Relaxed structures from a DFT study of NH3 adsorbed on amorphous Al2O3 with 7.2 F per nm²

They can include metastable forms and reference structures, such as a clean host or a free molecule. Learned potentials proposed many of the starting structures, and made any amorphous part.

A slab (Al36F8H9NO53), relaxed in r2SCAN+rVV10 with the first 52 atoms held:
107
Lattice="10.3634 0 0 -0.0736 10.699 0 0 0 28" pbc="T T F"
H 0.559 4.656 5
H 9.607 0.713 5.199
H 5.632 10.403 5.731
O 0.467 5.129 5.829
O 9.748 10.666 5.761
H 9.216 6.821 6.071
O 5.081 10.394 6.52
H 5.85 3.325 6.611
H 1.074 0.032 6.696
O 8.667 6.339 6.703
O 9.895 2.857 6.856
O 7.309 9.059 6.923
O 7.394 1.112 7.008
O 5.21 2.731 7.013
O 2.407 3.369 7.13
Al 9.449 4.684 7.081
Al 1.776 5.05 7.104
O 2.843 6.349 7.106
Al 8.641 10.293 7.097
O 1.708 0.529 7.281
Al 1.059 2.227 7.485
Al 5.694 1.061 7.626
O 7.882 4.029 7.639
O 9.609 8.793 7.656
Al 8.473 2.212 7.85
Al 5.698 9.097 7.78
Al 8.071 7.673 7.858
O 3.776 9.044 8.201
Al 3.864 3.176 8.336
O 0.419 4.942 8.326
O 9.387 0.712 8.424
Al 3.141 7.388 8.432
O 4.031 1.361 8.509
O 6.329 7.542 8.528
Al 2.936 10.63 8.5
O 5.972 10.427 8.972
Al 6.879 4.149 9.114
O 0.801 2.328 9.245
O 5.134 4.168 9.174
Al 10.305 8.272 9.16
O 1.593 7.613 9.329
O 9.011 7.104 9.36
O 7.605 2.534 9.503
O 2.728 4.054 9.619
Al 0.226 0.58 9.739
O 4.096 6.629 9.674
Al 0.954 4.024 9.782
O 1.936 10.629 9.955
O 7.274 5.504 10.122
Al 5.875 6.843 10.183
O 9.971 9.604 10.252
Al 4.009 4.947 10.604
Al 8.877 5.943 10.71
Al 5.891 10.093 10.682
O 10.068 4.603 10.892
Al 8.13 1.846 11.046
Al 1.991 7.236 11.041
O 9.807 1.268 11.228
O 6.34 8.377 11.213
O 7.007 0.569 11.468
O 2.489 5.625 11.535
O 5.219 5.715 11.639
O 0.309 7.434 11.652
Al 2.599 10.428 11.684
O 4.456 10.552 11.657
Al 10.077 9.137 11.902
O 2.774 8.525 11.979
O 8.045 3.243 12.117
O 2.291 1.429 12.324
O 5.207 2.499 12.303
O 8.614 5.907 12.531
O 0.902 10.178 12.588
Al 9.543 4.286 12.721
Al 0.444 1.196 12.751
Al 5.74 0.696 12.933
O 8.84 8.517 12.942
F 0.405 2.997 12.952
Al 7.056 8.484 12.958
Al 3.605 2.327 13.055
Al 6.626 3.172 13.194
Al 2.265 5.218 13.273
Al 9.967 6.955 13.342
Al 5.152 5.96 13.368
O 0.555 5.429 13.473
O 3.194 3.86 13.617
Al 2.77 8.132 13.718
O 6.597 9.998 13.674
O 6.484 7.065 13.829
O 3.481 6.513 13.855
O 6.159 4.644 14.008
F 4.263 1.025 14.055
O 9.512 1.153 14.05
O 6.811 1.685 14.079
F 1.072 7.871 14.148
O 8.725 4.089 14.412
Al 7.66 5.641 14.395
Al 7.901 0.393 14.659
F 3.438 9.285 14.666
F 9.041 6.753 14.859
Al 9.419 2.617 15.133
F 8.193 9.906 15.776
F 0.499 2.95 15.871
F 8.286 1.824 16.146
N 7.223 5.754 16.352
H 6.499 5.104 16.642
H 6.913 6.696 16.582
H 8.046 5.574 16.92

A slab (Al36F8H9NO53), relaxed in r2SCAN+rVV10 with the first 52 atoms held:
107
Lattice="10.3634 0 0 -0.0736 10.699 0 0 0 28" pbc="T T F"
H 0.559 4.656 5
H 9.607 0.713 5.199
H 5.632 10.403 5.731
O 0.467 5.129 5.829
O 9.748 10.666 5.761
H 9.216 6.821 6.071
O 5.081 10.394 6.52
H 5.85 3.325 6.611
H 1.074 0.032 6.696
O 8.667 6.339 6.703
O 9.895 2.857 6.856
O 7.309 9.059 6.923
O 7.394 1.112 7.008
O 5.21 2.731 7.013
O 2.407 3.369 7.13
Al 9.449 4.684 7.081
Al 1.776 5.05 7.104
O 2.843 6.349 7.106
Al 8.641 10.293 7.097
O 1.708 0.529 7.281
Al 1.059 2.227 7.485
Al 5.694 1.061 7.626
O 7.882 4.029 7.639
O 9.609 8.793 7.656
Al 8.473 2.212 7.85
Al 5.698 9.097 7.78
Al 8.071 7.673 7.858
O 3.776 9.044 8.201
Al 3.864 3.176 8.336
O 0.419 4.942 8.326
O 9.387 0.712 8.424
Al 3.141 7.388 8.432
O 4.031 1.361 8.509
O 6.329 7.542 8.528
Al 2.936 10.63 8.5
O 5.972 10.427 8.972
Al 6.879 4.149 9.114
O 0.801 2.328 9.245
O 5.134 4.168 9.174
Al 10.305 8.272 9.16
O 1.593 7.613 9.329
O 9.011 7.104 9.36
O 7.605 2.534 9.503
O 2.728 4.054 9.619
Al 0.226 0.58 9.739
O 4.096 6.629 9.674
Al 0.954 4.024 9.782
O 1.936 10.629 9.955
O 7.274 5.504 10.122
Al 5.875 6.843 10.183
O 9.971 9.604 10.252
Al 4.009 4.947 10.604
Al 8.874 5.946 10.701
Al 5.902 10.091 10.686
O 10.064 4.613 10.874
Al 8.137 1.842 11.039
Al 1.989 7.246 11.042
O 9.809 1.253 11.239
O 6.348 8.365 11.21
O 7.028 0.555 11.479
O 2.485 5.636 11.523
O 5.221 5.709 11.641
O 0.313 7.453 11.658
Al 2.605 10.43 11.692
O 4.471 10.545 11.667
Al 10.082 9.148 11.906
O 2.773 8.534 11.982
O 8.055 3.236 12.105
O 2.319 1.426 12.346
O 5.257 2.459 12.338
O 8.625 5.932 12.509
O 0.899 10.193 12.601
Al 9.553 4.296 12.692
Al 0.459 1.216 12.767
Al 5.748 0.687 12.946
F 0.428 3.011 12.856
Al 7.06 8.428 12.943
O 8.847 8.542 12.968
Al 3.639 2.323 13.067
Al 6.678 3.147 13.226
Al 2.273 5.223 13.26
Al 9.972 6.955 13.342
Al 5.147 5.914 13.379
O 3.273 3.898 13.545
O 0.567 5.437 13.462
Al 2.775 8.131 13.722
O 6.621 9.958 13.651
O 6.486 7.029 13.844
O 3.484 6.514 13.856
O 6.174 4.614 14.02
F 4.288 1.022 14.08
O 9.52 1.189 14.098
O 6.86 1.658 14.124
F 1.075 7.876 14.154
O 8.765 4.104 14.354
Al 7.665 5.615 14.429
Al 7.939 0.321 14.519
F 3.448 9.296 14.652
F 9.032 6.752 14.861
Al 9.501 2.695 15.17
F 0.736 2.961 15.554
F 8.169 10.194 15.916
N 7.311 5.441 16.392
F 8.481 2.452 16.474
H 7.496 4.465 16.642
H 6.357 5.642 16.673
H 7.921 6.021 16.961

A slab (Al36F8H9NO53), relaxed in r2SCAN+rVV10 with the first 52 atoms held:
107
Lattice="10.3634 0 0 -0.0736 10.699 0 0 0 28" pbc="T T F"
H 0.559 4.656 5
H 9.607 0.713 5.199
H 5.632 10.403 5.731
O 0.467 5.129 5.829
O 9.748 10.666 5.761
H 9.216 6.821 6.071
O 5.081 10.394 6.52
H 5.85 3.325 6.611
H 1.074 0.032 6.696
O 8.667 6.339 6.703
O 9.895 2.857 6.856
O 7.309 9.059 6.923
O 7.394 1.112 7.008
O 5.21 2.731 7.013
O 2.407 3.369 7.13
Al 9.449 4.684 7.081
Al 1.776 5.05 7.104
O 2.843 6.349 7.106
Al 8.641 10.293 7.097
O 1.708 0.529 7.281
Al 1.059 2.227 7.485
Al 5.694 1.061 7.626
O 7.882 4.029 7.639
O 9.609 8.793 7.656
Al 8.473 2.212 7.85
Al 5.698 9.097 7.78
Al 8.071 7.673 7.858
O 3.776 9.044 8.201
Al 3.864 3.176 8.336
O 0.419 4.942 8.326
O 9.387 0.712 8.424
Al 3.141 7.388 8.432
O 4.031 1.361 8.509
O 6.329 7.542 8.528
Al 2.936 10.63 8.5
O 5.972 10.427 8.972
Al 6.879 4.149 9.114
O 0.801 2.328 9.245
O 5.134 4.168 9.174
Al 10.305 8.272 9.16
O 1.593 7.613 9.329
O 9.011 7.104 9.36
O 7.605 2.534 9.503
O 2.728 4.054 9.619
Al 0.226 0.58 9.739
O 4.096 6.629 9.674
Al 0.954 4.024 9.782
O 1.936 10.629 9.955
O 7.274 5.504 10.122
Al 5.875 6.843 10.183
O 9.971 9.604 10.252
Al 4.009 4.947 10.604
Al 8.877 5.943 10.71
Al 5.891 10.094 10.683
O 10.068 4.603 10.892
Al 8.13 1.847 11.046
Al 1.991 7.236 11.041
O 9.807 1.268 11.228
O 6.34 8.377 11.212
O 7.006 0.57 11.468
O 2.489 5.625 11.535
O 5.22 5.714 11.639
O 0.309 7.434 11.652
Al 2.599 10.428 11.684
O 4.456 10.553 11.657
Al 10.077 9.137 11.902
O 2.774 8.526 11.979
O 8.045 3.243 12.118
O 2.291 1.429 12.325
O 5.207 2.5 12.305
O 8.614 5.907 12.531
O 0.902 10.178 12.588
Al 9.543 4.286 12.722
Al 0.443 1.196 12.751
Al 5.74 0.696 12.934
O 8.84 8.517 12.942
F 0.404 2.996 12.953
Al 7.056 8.485 12.958
Al 3.605 2.327 13.056
Al 6.626 3.172 13.196
Al 2.265 5.218 13.273
Al 9.967 6.955 13.341
Al 5.152 5.961 13.368
O 0.555 5.429 13.473
O 3.193 3.86 13.618
Al 2.77 8.132 13.718
O 6.596 9.998 13.674
O 6.484 7.066 13.829
O 3.481 6.514 13.856
O 6.159 4.645 14.01
F 4.263 1.025 14.055
O 9.511 1.152 14.051
O 6.811 1.685 14.08
F 1.072 7.871 14.148
O 8.723 4.09 14.414
Al 7.659 5.643 14.396
Al 7.901 0.393 14.66
F 3.438 9.286 14.666
F 9.043 6.753 14.859
Al 9.418 2.616 15.133
F 8.193 9.903 15.775
F 0.496 2.951 15.873
F 8.286 1.821 16.146
N 7.221 5.774 16.352
H 6.446 5.185 16.638
H 6.989 6.738 16.583
H 8.024 5.525 16.923
